FrCuF3 (I4/mcm)

The starting structure is a guess, made by putting other elements into another crystal's structure, with its cell estimated from like compounds, by learned potentials and a fit to DFT's volumes.

How was it computed?
The geometry is from r2SCAN (VASP, 520 eV cutoff) under symmetry constraints. Values from PBEsol (VASP) and the machine-learned potential PET-MAD-S 1.6 follow a separate relaxation.

Computing times, on virtual CPUs of a shared Intel Xeon server
Method | k-points | One run
r2SCAN (VASP) | 5×5×5 | 6.1 min on 2 CPUs
PBEsol (VASP) | 5×5×5 | 5.9 min on 1 CPU
HSE06 (VASP) | 3×3×3 | 3.2 min on 12 CPUs
PET-MAD-S 1.6 | n/a | under 1 s on 1 CPU
One run is the wall time to compute the 10-atom cell from scratch, at fixed geometry with those k-points, plus any analysis of its bands, orbitals and charges, which differs between methods.

Where are the atoms?
data_FrCuF3
_symmetry_space_group_name_H-M 'I4/mcm'
_symmetry_Int_Tables_number 140
_cell_length_a 6.652
_cell_length_b 6.652
_cell_length_c 7.868
_cell_angle_alpha 90
_cell_angle_beta 90
_cell_angle_gamma 90
loop_
_atom_site_label
_atom_site_fract_x
_atom_site_fract_y
_atom_site_fract_z
F1 0 0.5 0.25
F2 0.1959 0.3041 0
Cu1 0 0.5 0
Fr1 0 0 0.25

What does the calculation predict?
Property | Method and value
Formation energy (eV/atom) | r2SCAN gives −2.253, PBEsol gives −2.017, PET-MAD-S 1.6 gives −2.340
Volume per atom (Å³) | r2SCAN gives 17.41, PBEsol gives 17.19, PET-MAD-S 1.6 gives 17.34
Bulk modulus (GPa) | PBEsol gives 33, PET-MAD-S 1.6 gives 42
Shear modulus (GPa) | PBEsol gives 16, PET-MAD-S 1.6 gives 23
Debye temperature from elasticity (K) | PBEsol gives 199, PET-MAD-S 1.6 gives 237

It has no band gap in r2SCAN. VdW-DF2 in the program VASP disagrees on the volume per atom, giving 18.99 Å³.

What is known of its stability?
At 0 K, PBEsol finds no imaginary vibration at the zone centre.